Relaxed structures from a DFT study of a free-standing (010) film of 6 cation layers cut from polar orthorhombic (Pca21) Hf0.5Zr0.5O2; polar axis c, Hf and Zr in alternate planes, at -3% biaxial strain, bare

They can include metastable forms, forms that only their symmetry keeps from distorting, and reference structures, such as a clean host or a free molecule. Many lattices were held, and may come from another functional. Learned potentials proposed many of the starting structures, and made any amorphous part.

A bulk crystal (Hf0.5Zr0.5O2), relaxed in r2SCAN+rVV10 with the lattice of the film's plane held:
{"group": "Pc", "cell": {"a": 4.91, "b": 5.15, "c": 5.091, "beta": 90.21}, "sites": [["Hf", "2a", 0.2391, 0.2681, 0.5315], ["O", "2a", 0.1197, 0.0784, 0.8757], ["O", "2a", 0.4896, 0.4603, 0.2606], ["O", "2a", 0.618, 0.0852, 0.6174], ["O", "2a", 0.9925, 0.4608, 0.2423], ["Zr", "2a", 0.739, 0.2652, 0.9724]]}

A film (6 Hf, 24 O and 6 Zr atoms), relaxed in r2SCAN+rVV10:
36
Lattice="4.9096 0 0 -0.0183 5.0906 0 0 0 29.3" pbc="T T F"
O 2.193 4.238 7.021
O 4.672 1.544 7.192
Zr 3.427 2.958 7.93
Hf 1.046 0.336 8.187
O 2.272 1.758 8.992
O 4.803 3.899 9.08
O 2.267 4.32 9.596
O -0.001 1.295 9.875
Hf 1.193 2.786 10.631
Zr 3.71 5.051 10.778
O 3.044 2.999 11.547
O 0.481 4.346 11.745
O 2.98 0.549 12.529
O 0.59 1.875 12.464
Zr 3.612 2.403 13.409
Hf 1.145 0.158 13.483
O 2.372 3.847 14.436
O 4.824 3.768 14.463
O 4.833 1.222 14.837
O 2.381 1.301 14.864
Hf 1.136 2.703 15.817
Zr 3.603 4.948 15.891
O 2.971 3.095 16.771
O 0.58 4.42 16.836
O 0.489 1.801 17.555
O 3.053 0.454 17.753
Zr 3.719 2.506 18.522
Hf 1.202 0.24 18.669
O -0.011 3.84 19.424
O 2.276 1.774 19.704
O 4.811 1.354 20.22
O 2.262 4.303 20.308
Hf 1.037 2.881 21.113
Zr 3.436 0.413 21.37
O 4.663 4.089 22.108
O 2.202 1.693 22.279

A film (6 Hf, 24 O and 6 Zr atoms), relaxed in r2SCAN+rVV10:
36
Lattice="4.9096 0 0 -0.0183 5.0906 0 0 0 29.3" pbc="T T F"
O 4.634 3.443 7.013
O 2.176 0.976 7.212
Hf 0.915 4.686 7.999
Zr 3.458 2.224 8.151
O 4.719 0.849 9.026
O 2.315 3.741 9.085
O 4.726 3.388 9.563
O 2.4 1.246 9.905
Zr 3.628 4.884 10.657
Hf 1.237 2.635 10.763
O 0.575 4.534 11.629
O 2.936 3.252 11.713
O 3.024 0.633 12.51
O 0.509 1.911 12.466
Hf 1.182 0.142 13.441
Zr 3.591 2.385 13.467
O 4.85 3.778 14.444
O 2.384 3.875 14.47
O 4.861 1.225 14.837
O 2.387 1.316 14.876
Hf 1.142 2.717 15.828
Zr 3.628 4.963 15.896
O 2.983 3.102 16.776
O 0.578 4.42 16.852
O 0.494 1.804 17.56
O 3.055 0.463 17.755
Zr 3.727 2.515 18.528
Hf 1.209 0.249 18.68
O -0.005 3.849 19.435
O 2.283 1.786 19.71
O 4.818 1.362 20.229
O 2.267 4.314 20.319
Hf 1.042 2.891 21.122
Zr 3.443 0.422 21.38
O 4.668 4.097 22.118
O 2.208 1.702 22.287

A film (6 Hf, 24 O and 6 Zr atoms), relaxed in r2SCAN+rVV10:
36
Lattice="4.9096 0 0 -0.0183 5.0906 0 0 0 29.3" pbc="T T F"
O 4.665 3.446 7.006
O 2.207 0.979 7.207
Hf 0.947 4.688 7.993
Zr 3.493 2.227 8.145
O 4.751 0.851 9.02
O 2.347 3.742 9.079
O 4.758 3.39 9.556
O 2.432 1.247 9.9
Zr 3.659 4.886 10.652
Hf 1.27 2.637 10.755
O 0.61 4.535 11.62
O 2.969 3.252 11.707
O 3.064 0.63 12.509
O 0.537 1.911 12.455
Hf 1.205 0.151 13.431
Zr 3.631 2.393 13.463
O 4.891 3.78 14.444
O 2.402 3.876 14.454
O 2.412 1.331 14.846
O 4.9 1.235 14.856
Zr 3.622 4.938 15.838
Hf 1.196 2.696 15.869
O 3.055 3.175 16.791
O 0.528 4.456 16.845
O 2.979 0.706 17.593
O 0.619 1.99 17.68
Hf 1.279 0.092 18.545
Zr 3.669 2.341 18.648
O 2.423 3.792 19.4
O 4.767 0.845 19.744
O 2.356 1.197 20.221
O 4.742 3.397 20.28
Zr 3.484 4.773 21.155
Hf 0.957 2.144 21.307
O 2.198 3.525 22.093
O 4.674 0.902 22.294
